Relaxed structures from a DFT study of interstitial Na at the coherent twin boundary on (111) in BN (F-43m)

They can include metastable forms and reference structures, such as a clean host or a free molecule. Learned potentials proposed many of the starting structures, and made any amorphous part.

A guest at one site (B192N192Na, charge +1), relaxed in r2SCAN:
385
Lattice="7.6573 -4.4209 0 0 8.8419 0 0 0 33.382" pbc="T T T"
N 6.38 -2.211 1.527
N -0.001 0 1.527
N 2.552 0 1.527
N 5.104 -0.001 1.527
N 1.275 2.21 1.527
N 3.828 2.21 1.527
N 6.38 2.21 1.527
N -0.001 4.42 1.527
N 2.552 4.42 1.527
N 5.104 4.42 1.527
N 1.275 6.631 1.527
N 3.828 6.631 1.527
B 1.275 -0.737 2.04
B 3.828 -0.737 2.039
B 6.38 -0.737 2.039
B -0.001 1.473 2.04
B 2.551 1.473 2.04
B 5.104 1.473 2.039
B 1.275 3.683 2.039
B 3.828 3.684 2.039
B 6.381 3.684 2.039
B -0.001 5.894 2.039
B 2.552 5.894 2.039
B 5.104 5.894 2.039
N 5.104 -2.948 3.609
N 1.275 -0.737 3.61
N 3.827 -0.737 3.609
N 6.38 -0.737 3.609
N -0.001 1.473 3.61
N 2.552 1.473 3.61
N 5.104 1.473 3.609
N 1.275 3.683 3.609
N 3.828 3.684 3.609
N 6.381 3.684 3.609
N -0.001 5.894 3.609
N 2.552 5.894 3.609
B 5.103 -1.474 4.118
B 7.656 -1.474 4.12
B 1.275 0.736 4.122
B 3.828 0.736 4.12
B 6.38 0.736 4.118
B 2.552 2.947 4.12
B 5.105 2.947 4.118
B 1.275 5.156 4.118
B 3.828 5.157 4.118
B 6.38 5.157 4.12
B -0.001 7.367 4.12
B 2.552 7.367 4.12
N 5.102 -1.473 5.689
N 7.655 -1.473 5.692
N 1.275 0.736 5.697
N 3.829 0.737 5.692
N 6.38 0.736 5.69
N 2.553 2.948 5.692
N 5.106 2.948 5.689
N 7.656 2.945 5.692
N 1.275 5.155 5.689
N 3.828 5.157 5.69
N 6.379 5.158 5.692
N 2.552 7.366 5.692
B 6.375 -2.208 6.199
B 2.554 -0.002 6.202
B 5.106 0.001 6.199
B 7.655 0.001 6.199
B 1.275 2.213 6.202
B 3.833 2.213 6.199
B 6.38 2.208 6.199
B 2.554 4.422 6.199
B 5.102 4.421 6.199
B 7.654 4.419 6.202
B 1.275 6.625 6.199
B 3.828 6.629 6.199
N 6.371 -2.206 7.768
N 2.559 -0.004 7.778
N 5.109 0 7.775
N 7.654 0.004 7.775
N 1.275 2.218 7.778
N 3.837 2.215 7.768
N 6.378 2.206 7.775
N 2.554 4.425 7.775
N 5.099 4.421 7.775
N 7.65 4.416 7.778
N 1.275 6.621 7.768
N 3.83 6.626 7.775
B 7.638 -2.937 8.275
B 3.848 -0.749 8.271
B 6.382 -0.735 8.297
B 2.57 1.484 8.275
B 5.105 1.471 8.297
B 7.654 1.473 8.297
B 1.275 3.706 8.271
B 3.826 3.686 8.297
B 6.361 3.672 8.271
B 2.555 5.894 8.297
B 5.103 5.891 8.297
B 1.276 8.083 8.275
N 7.592 -2.911 9.836
N 2.616 1.51 9.836
N 1.276 8.03 9.836
N 3.898 -0.778 9.867
N 6.387 -0.729 9.893
N 5.108 1.463 9.893
N 7.646 1.475 9.893
N 6.31 3.643 9.867
N 3.821 3.692 9.893
N 1.276 3.765 9.867
N 2.562 5.896 9.893
N 5.1 5.884 9.893
B 2.727 -0.102 10.343
B 1.276 2.412 10.343
B 7.481 4.319 10.343
B 6.358 -2.198 10.417
B 5.137 0.001 10.426
B 7.639 0.028 10.426
B 3.85 2.223 10.417
B 6.365 2.18 10.426
B 2.57 4.449 10.426
B 5.071 4.422 10.426
B 1.276 6.605 10.417
B 3.844 6.601 10.426
Na 1.276 0.736 10.963
N 6.384 -2.213 11.993
N 5.119 -0.004 11.994
N 7.653 0.014 11.994
N 3.824 2.208 11.993
N 6.37 2.199 11.994
N 2.556 4.435 11.994
N 5.09 4.417 11.994
N 1.276 6.635 11.993
N 3.838 6.62 11.994
N 2.625 -0.043 12.056
N 1.276 2.295 12.056
N 7.583 4.378 12.056
B 5.11 -1.478 12.525
B 7.644 -1.446 12.544
B 3.858 0.733 12.544
B 6.38 0.736 12.527
B 5.098 2.943 12.525
B 7.638 2.922 12.544
B 2.564 2.975 12.544
B 1.276 5.164 12.525
B 3.828 5.157 12.527
B 6.35 5.154 12.544
B 2.57 7.343 12.544
B 1.276 0.736 12.748
N 5.103 -1.474 14.086
N 7.649 -1.469 14.099
N 3.837 0.74 14.099
N 6.38 0.736 14.088
N 5.106 2.947 14.086
N 7.656 2.937 14.099
N 2.56 2.952 14.099
N 1.276 5.155 14.086
N 3.828 5.157 14.088
N 6.371 5.161 14.099
N 2.553 7.358 14.099
N 1.276 0.736 14.177
B 3.831 -0.739 14.623
B 6.375 -0.734 14.623
B 5.11 1.476 14.623
B 7.656 1.466 14.623
B 1.276 3.687 14.623
B 3.834 3.687 14.623
B 6.377 3.681 14.623
B 2.552 5.887 14.623
B 5.098 5.897 14.623
B 7.632 -2.934 14.65
B 2.577 1.487 14.65
B 1.276 8.075 14.65
N 5.101 -2.946 16.175
N 7.649 -2.944 16.186
N 3.828 -0.738 16.174
N 6.377 -0.736 16.175
N 2.559 1.477 16.186
N 5.107 1.475 16.175
N 1.275 3.684 16.174
N 3.831 3.685 16.175
N 6.38 3.683 16.174
N 0 5.89 16.175
N 2.551 5.89 16.175
N 1.275 8.096 16.186
B 6.374 -2.207 16.708
B 2.555 -0.003 16.707
B 5.104 0.001 16.703
B 7.655 -0.001 16.703
B 1.275 2.214 16.707
B 3.834 2.213 16.708
B 6.382 2.209 16.703
B 2.553 4.419 16.703
B 5.104 4.422 16.703
B 7.653 4.418 16.707
B 1.276 6.623 16.708
B 3.827 6.63 16.703
N 6.378 -2.21 18.256
N 2.552 -0.001 18.255
N 5.104 0 18.254
N 7.656 -0.002 18.254
N 1.275 2.21 18.255
N 3.83 2.211 18.256
N 6.381 2.21 18.254
N 2.552 4.419 18.254
N 5.105 4.421 18.254
N 7.656 4.42 18.255
N 1.275 6.628 18.256
N 3.827 6.631 18.254
B 5.103 -1.474 18.781
B 7.656 -1.474 18.781
B 1.275 0.736 18.781
B 3.829 0.737 18.781
B 6.38 0.736 18.78
B 2.553 2.947 18.781
B 5.106 2.947 18.781
B 7.657 2.945 18.781
B 1.275 5.155 18.781
B 3.828 5.157 18.78
B 6.379 5.158 18.781
B 2.552 7.366 18.781
N 5.103 -1.474 20.333
N 7.656 -1.474 20.333
N 1.275 0.736 20.332
N 3.828 0.736 20.333
N 6.38 0.736 20.332
N 2.552 2.947 20.333
N 5.105 2.947 20.333
N 1.275 5.156 20.333
N 3.828 5.157 20.332
N 6.38 5.157 20.333
N -0.001 7.367 20.333
N 2.552 7.367 20.333
B 7.656 -2.948 20.857
B 3.828 -0.737 20.857
B 6.38 -0.737 20.857
B 2.552 1.473 20.857
B 5.104 1.473 20.857
B 1.275 3.683 20.857
B 3.828 3.684 20.857
B 6.381 3.684 20.857
B -0.001 5.894 20.857
B 2.552 5.894 20.857
B 5.104 5.894 20.857
B 1.275 8.104 20.857
N 3.828 -0.737 22.411
N 6.38 -0.737 22.411
N -0.001 1.473 22.411
N 2.552 1.473 22.411
N 5.104 1.473 22.411
N 1.275 3.683 22.411
N 3.828 3.684 22.411
N 6.38 3.684 22.411
N -0.001 5.894 22.411
N 2.552 5.894 22.411
N 5.104 5.894 22.411
N 1.275 8.104 22.411
B 6.38 -2.211 22.933
B 2.552 -0.001 22.933
B 5.104 -0.001 22.933
B 7.657 -0.001 22.933
B 1.275 2.21 22.933
B 3.828 2.21 22.933
B 6.38 2.21 22.933
B 2.552 4.42 22.933
B 5.104 4.42 22.933
B 1.275 6.631 22.933
B 3.828 6.631 22.933
B -0.001 8.841 22.933
N 6.38 -2.211 24.489
N 2.552 -0.001 24.489
N 5.104 -0.001 24.489
N 7.657 -0.001 24.489
N 1.275 2.21 24.489
N 3.828 2.21 24.489
N 6.38 2.21 24.489
N 2.552 4.42 24.489
N 5.104 4.42 24.489
N 1.275 6.631 24.489
N 3.828 6.631 24.489
N -0.001 8.841 24.489
B 5.104 -1.474 25.015
B 7.657 -1.474 25.015
B 1.275 0.736 25.015
B 3.828 0.736 25.015
B 6.38 0.736 25.015
B 2.552 2.947 25.015
B 5.104 2.947 25.015
B 1.275 5.157 25.015
B 3.828 5.157 25.015
B 6.38 5.157 25.015
B -0.001 7.368 25.015
B 2.552 7.368 25.015
N 5.104 -1.474 26.585
N 7.657 -1.474 26.585
N 1.275 0.736 26.585
N 3.828 0.736 26.585
N 6.38 0.736 26.585
N 2.552 2.947 26.585
N 5.104 2.947 26.585
N 7.657 2.947 26.585
N 1.275 5.157 26.585
N 3.828 5.157 26.585
N 6.38 5.157 26.585
N 2.552 7.368 26.585
B 6.38 -2.211 27.107
B 2.552 -0.001 27.107
B 5.104 -0.001 27.107
B 7.657 -0.001 27.107
B 1.275 2.21 27.107
B 3.828 2.21 27.107
B 6.38 2.21 27.107
B 2.552 4.42 27.107
B 5.104 4.42 27.107
B 7.657 4.42 27.107
B 1.275 6.631 27.107
B 3.828 6.631 27.107
N 6.38 -2.211 28.667
N 2.552 0 28.667
N 5.104 0 28.667
N 7.657 0 28.667
N 1.275 2.21 28.667
N 3.828 2.21 28.667
N 6.38 2.21 28.667
N 2.552 4.42 28.667
N 5.104 4.42 28.667
N 7.657 4.42 28.667
N 1.275 6.631 28.667
N 3.828 6.631 28.667
B 7.657 -2.948 29.184
B 3.828 -0.737 29.184
B 6.38 -0.737 29.184
B 2.552 1.473 29.184
B 5.104 1.473 29.184
B 7.657 1.473 29.184
B 1.275 3.684 29.184
B 3.828 3.684 29.184
B 6.38 3.684 29.184
B 2.552 5.894 29.184
B 5.104 5.894 29.184
B 1.275 8.105 29.184
N 3.828 -0.737 30.747
N 6.38 -0.737 30.747
N -0.001 1.473 30.747
N 2.552 1.473 30.747
N 5.104 1.473 30.747
N 7.657 1.473 30.747
N 1.275 3.684 30.747
N 3.828 3.684 30.747
N 6.38 3.684 30.747
N 2.552 5.894 30.747
N 5.104 5.894 30.747
N 1.275 8.105 30.747
B 5.104 -1.474 31.263
B 1.275 0.736 31.263
B 3.828 0.736 31.263
B 6.38 0.736 31.263
B -0.001 2.947 31.263
B 2.552 2.947 31.263
B 5.104 2.947 31.263
B 7.657 2.947 31.263
B 1.275 5.157 31.263
B 3.828 5.157 31.263
B 6.38 5.157 31.263
B 2.552 7.368 31.263
N 2.552 -1.474 32.828
N 5.104 -1.474 32.828
N 1.275 0.736 32.828
N 3.828 0.736 32.828
N 6.38 0.736 32.828
N -0.001 2.947 32.828
N 2.552 2.947 32.828
N 5.104 2.947 32.828
N 1.275 5.157 32.828
N 3.828 5.157 32.828
N 6.38 5.157 32.828
N -0.001 7.368 32.828
B 6.38 -2.211 33.342
B -0.001 0 33.342
B 2.552 0 33.342
B 5.104 -0.001 33.342
B 1.275 2.21 33.342
B 3.828 2.21 33.342
B 6.38 2.21 33.342
B -0.001 4.42 33.342
B 2.552 4.42 33.342
B 5.104 4.42 33.342
B 1.275 6.631 33.342
B 3.828 6.631 33.342

A guest at one site (B192N192Na, charge +1), relaxed in r2SCAN:
385
Lattice="7.6573 -4.4209 0 0 8.8419 0 0 0 33.382" pbc="T T T"
N 3.828 -2.21 1.525
N 6.382 -2.211 1.527
N 2.552 0 1.524
N 5.103 0 1.525
N 1.278 2.21 1.527
N 3.833 2.211 1.525
N 6.383 2.206 1.525
N 0.001 4.417 1.524
N 2.557 4.421 1.525
N 5.108 4.421 1.524
N 1.277 6.627 1.525
N 0.001 8.84 1.527
B 5.103 -2.946 2.032
B 3.824 -0.735 2.033
B 6.379 -0.736 2.032
B 0.001 1.472 2.038
B 2.557 1.475 2.032
B 5.106 1.472 2.038
B 1.281 3.685 2.032
B 3.836 3.686 2.033
B 6.383 3.679 2.032
B 0.001 5.887 2.033
B 2.554 5.893 2.038
B 1.277 8.1 2.032
N 5.098 -2.943 3.605
N 3.82 -0.732 3.608
N 6.373 -0.734 3.605
N 0.001 1.472 3.617
N 2.562 1.478 3.605
N 5.106 1.472 3.616
N 1.287 3.687 3.605
N 3.84 3.689 3.608
N 6.383 3.673 3.605
N 0.001 5.882 3.608
N 2.554 5.893 3.616
N 1.277 8.094 3.605
B 5.086 -1.463 4.099
B 1.293 0.727 4.105
B 3.832 0.74 4.129
B 6.377 0.735 4.129
B 5.11 2.942 4.129
B 0.001 2.964 4.105
B 2.574 2.958 4.099
B 6.367 5.148 4.105
B 1.283 5.156 4.129
B 3.828 5.161 4.129
B 0.001 7.343 4.099
B 2.551 7.363 4.129
N 5.038 -1.435 5.683
N 1.342 0.698 5.654
N 3.834 0.745 5.713
N 6.372 0.734 5.713
N 5.113 2.938 5.713
N 0.001 3.021 5.654
N 2.622 2.986 5.683
N 6.318 5.119 5.654
N 1.288 5.155 5.713
N 3.826 5.166 5.713
N 0.001 7.288 5.683
N 2.547 7.359 5.713
B 6.209 -2.112 6.156
B 2.576 -0.014 6.233
B 5.091 0.028 6.242
B 3.863 2.208 6.242
B 6.365 2.181 6.242
B 1.451 2.309 6.156
B 0.001 4.445 6.233
B 2.57 4.449 6.242
B 5.084 4.407 6.233
B 1.295 6.602 6.242
B 3.797 6.629 6.242
B 0.001 8.641 6.156
Na 0.001 1.472 6.783
N 2.549 0.002 7.81
N 5.095 0.009 7.81
N 3.845 2.214 7.81
N 6.379 2.194 7.81
N 0.001 4.414 7.81
N 2.565 4.43 7.81
N 5.111 4.423 7.81
N 1.281 6.615 7.81
N 3.815 6.635 7.81
N 6.307 -2.168 7.871
N 1.353 2.253 7.871
N 0.001 8.754 7.871
B 3.822 -0.734 8.345
B 5.106 1.472 8.346
B 3.838 3.687 8.345
B 0.001 5.884 8.345
B 2.554 5.893 8.346
B 6.362 -0.715 8.364
B 2.584 1.479 8.364
B 1.298 3.706 8.364
B 6.373 3.654 8.364
B 5.076 5.9 8.364
B 1.287 8.074 8.364
B 0.001 1.472 8.573
N 3.83 -0.738 9.919
N 6.38 -0.731 9.933
N 2.561 1.471 9.933
N 5.106 1.472 9.919
N 1.28 3.69 9.933
N 3.831 3.683 9.919
N 6.377 3.677 9.933
N 0.001 5.893 9.919
N 2.554 5.893 9.919
N 5.099 5.892 9.933
N 1.283 8.098 9.933
N 0.001 1.472 10.008
B 6.358 -2.198 10.487
B 2.559 -0.004 10.46
B 5.102 0.003 10.457
B 1.302 2.223 10.486
B 3.836 2.211 10.457
B 6.381 2.204 10.457
B 0.001 4.425 10.46
B 2.558 4.424 10.457
B 5.101 4.417 10.46
B 1.279 6.624 10.457
B 3.824 6.632 10.457
B 0.001 8.813 10.486
N 3.827 -2.21 12.009
N 6.375 -2.208 12.021
N 2.555 -0.002 12.01
N 5.103 0 12.009
N 1.285 2.213 12.021
N 3.833 2.211 12.009
N 6.383 2.206 12.009
N 0.001 4.421 12.01
N 2.557 4.421 12.009
N 5.105 4.419 12.01
N 1.277 6.627 12.009
N 0.001 8.833 12.021
B 5.1 -1.471 12.543
B 1.281 0.733 12.543
B 3.83 0.737 12.537
B 6.381 0.735 12.537
B 2.56 2.95 12.543
B 5.107 2.945 12.537
B 0.001 2.95 12.543
B 1.279 5.156 12.537
B 3.83 5.158 12.537
B 6.379 5.154 12.543
B 0.001 7.36 12.543
B 2.553 7.366 12.537
N 5.104 -1.473 14.091
N 1.278 0.735 14.09
N 3.83 0.736 14.088
N 6.382 0.735 14.088
N 0.001 2.947 14.09
N 2.556 2.948 14.091
N 5.107 2.946 14.088
N 1.278 5.156 14.088
N 3.83 5.157 14.088
N 6.382 5.156 14.09
N 0.001 7.364 14.091
N 2.553 7.367 14.088
B 5.105 -2.948 14.616
B 3.829 -0.737 14.616
B 6.381 -0.737 14.616
B 0.001 1.472 14.616
B 2.555 1.473 14.616
B 5.106 1.472 14.615
B 1.279 3.684 14.616
B 3.831 3.684 14.616
B 6.382 3.682 14.616
B 0.001 5.892 14.616
B 2.554 5.893 14.615
B 1.278 8.103 14.616
N 5.106 -2.948 16.167
N 1.278 -0.738 16.167
N 3.829 -0.738 16.167
N 6.382 -0.738 16.167
N 0.001 1.472 16.167
N 2.554 1.473 16.167
N 5.106 1.472 16.167
N 1.278 3.683 16.167
N 3.831 3.683 16.167
N 6.383 3.683 16.167
N 0.001 5.893 16.167
N 2.554 5.893 16.167
B 3.83 -2.211 16.692
B 6.382 -2.212 16.691
B 0.001 -0.001 16.691
B 2.554 -0.001 16.692
B 5.106 -0.001 16.692
B 1.278 2.209 16.691
B 3.83 2.209 16.692
B 6.382 2.209 16.692
B 0.001 4.42 16.692
B 2.554 4.42 16.692
B 5.106 4.42 16.692
B 1.278 6.63 16.692
N 3.83 -2.212 18.245
N 6.382 -2.212 18.245
N 0.001 -0.001 18.245
N 2.554 -0.001 18.245
N 5.106 -0.001 18.245
N 1.278 2.209 18.245
N 3.83 2.209 18.245
N 6.382 2.209 18.245
N 0.001 4.42 18.245
N 2.554 4.42 18.245
N 5.106 4.42 18.245
N 1.278 6.63 18.245
B 6.382 -3.685 18.768
B 2.554 -1.475 18.768
B 5.106 -1.475 18.768
B 1.278 0.736 18.768
B 3.83 0.736 18.768
B 6.382 0.736 18.768
B 0.001 2.946 18.768
B 2.554 2.946 18.768
B 5.106 2.946 18.768
B 1.278 5.157 18.768
B 3.83 5.157 18.768
B 0.001 7.367 18.768
N 6.382 -3.685 20.324
N 2.554 -1.475 20.324
N 5.106 -1.475 20.324
N 1.278 0.736 20.324
N 3.83 0.736 20.324
N 6.382 0.736 20.324
N 0.001 2.946 20.324
N 2.554 2.946 20.324
N 5.106 2.946 20.324
N 1.278 5.157 20.324
N 3.83 5.157 20.324
N 0.001 7.367 20.324
B 5.106 -2.948 20.845
B 1.278 -0.738 20.845
B 3.83 -0.738 20.845
B 6.382 -0.738 20.845
B 0.001 1.472 20.845
B 2.554 1.472 20.845
B 5.106 1.472 20.845
B 1.278 3.683 20.845
B 3.83 3.683 20.845
B 6.382 3.683 20.845
B 0.001 5.893 20.845
B 2.554 5.893 20.845
N 5.106 -2.949 22.403
N 1.278 -0.738 22.403
N 3.83 -0.738 22.403
N 6.382 -0.738 22.403
N 0.001 1.472 22.403
N 2.554 1.472 22.403
N 5.106 1.472 22.403
N 1.278 3.683 22.403
N 3.83 3.683 22.403
N 6.382 3.683 22.403
N 0.001 5.893 22.403
N 2.554 5.893 22.403
B 3.83 -2.212 22.922
B 6.382 -2.212 22.922
B 0.001 -0.001 22.922
B 2.554 -0.001 22.922
B 5.106 -0.001 22.922
B 1.278 2.209 22.922
B 3.83 2.209 22.922
B 6.382 2.209 22.922
B 0.001 4.42 22.922
B 2.554 4.42 22.922
B 5.106 4.42 22.922
B 1.278 6.63 22.922
N 3.83 -2.212 24.482
N 6.382 -2.212 24.482
N 0.001 -0.001 24.482
N 2.554 -0.001 24.482
N 5.106 -0.001 24.482
N 1.278 2.209 24.482
N 3.83 2.209 24.482
N 6.382 2.209 24.482
N 0.001 4.42 24.482
N 2.554 4.42 24.482
N 5.106 4.42 24.482
N 1.278 6.63 24.482
B 6.382 -3.685 25.004
B 2.554 -1.475 25.004
B 5.106 -1.475 25.004
B 1.278 0.736 25.004
B 3.83 0.736 25.004
B 6.382 0.736 25.004
B 0.001 2.946 25.004
B 2.554 2.946 25.004
B 5.106 2.946 25.004
B 1.278 5.157 25.004
B 3.83 5.157 25.004
B 0.001 7.367 25.004
N 6.382 -3.685 26.579
N 2.554 -1.475 26.579
N 5.106 -1.475 26.579
N 1.278 0.736 26.579
N 3.83 0.736 26.579
N 6.382 0.736 26.579
N 0.001 2.946 26.579
N 2.554 2.946 26.579
N 5.106 2.946 26.579
N 1.278 5.157 26.579
N 3.83 5.157 26.579
N 0.001 7.367 26.579
B 3.83 -2.212 27.098
B 6.382 -2.212 27.098
B 0.001 -0.001 27.098
B 2.554 -0.001 27.098
B 5.106 -0.001 27.098
B 1.278 2.209 27.098
B 3.83 2.209 27.098
B 6.382 2.209 27.098
B 0.001 4.42 27.098
B 2.554 4.42 27.098
B 5.106 4.42 27.098
B 1.278 6.63 27.098
N 3.83 -2.212 28.661
N 6.382 -2.212 28.661
N 0.001 -0.001 28.661
N 2.554 -0.001 28.661
N 5.106 -0.001 28.661
N 1.278 2.209 28.661
N 3.83 2.209 28.661
N 6.382 2.209 28.661
N 0.001 4.42 28.661
N 2.554 4.42 28.661
N 5.106 4.42 28.661
N 1.278 6.63 28.661
B 5.106 -2.949 29.176
B 1.278 -0.738 29.176
B 3.83 -0.738 29.176
B 6.382 -0.738 29.176
B 0.001 1.472 29.175
B 2.554 1.472 29.176
B 5.106 1.472 29.176
B 1.278 3.683 29.176
B 3.83 3.683 29.176
B 6.383 3.683 29.176
B 0.001 5.893 29.176
B 2.554 5.893 29.176
N 5.106 -2.948 30.743
N 1.277 -0.738 30.743
N 3.83 -0.738 30.743
N 6.382 -0.738 30.743
N 0.001 1.472 30.743
N 2.554 1.472 30.743
N 5.106 1.472 30.743
N 1.278 3.683 30.743
N 3.83 3.683 30.743
N 6.383 3.683 30.743
N 0.001 5.893 30.743
N 2.554 5.893 30.743
B 6.383 -3.685 31.255
B 2.554 -1.475 31.255
B 5.106 -1.475 31.255
B 1.277 0.736 31.255
B 3.83 0.736 31.255
B 6.382 0.735 31.255
B 0.001 2.946 31.255
B 2.554 2.946 31.255
B 5.107 2.946 31.255
B 1.278 5.156 31.255
B 3.83 5.157 31.255
B 0.001 7.367 31.255
N 6.383 -3.685 32.825
N 2.553 -1.475 32.824
N 5.106 -1.475 32.825
N 1.277 0.736 32.825
N 3.83 0.736 32.824
N 6.382 0.735 32.825
N 0.001 2.946 32.825
N 2.554 2.946 32.825
N 5.107 2.946 32.824
N 1.278 5.156 32.824
N 3.83 5.157 32.825
N 0.001 7.367 32.825
B 3.829 -2.211 33.335
B 6.383 -2.212 33.336
B 0.001 -0.001 33.336
B 2.553 -0.001 33.334
B 5.105 -0.001 33.335
B 1.278 2.209 33.336
B 3.831 2.21 33.335
B 6.383 2.208 33.335
B 0.001 4.419 33.334
B 2.555 4.42 33.335
B 5.107 4.42 33.334
B 1.278 6.629 33.335
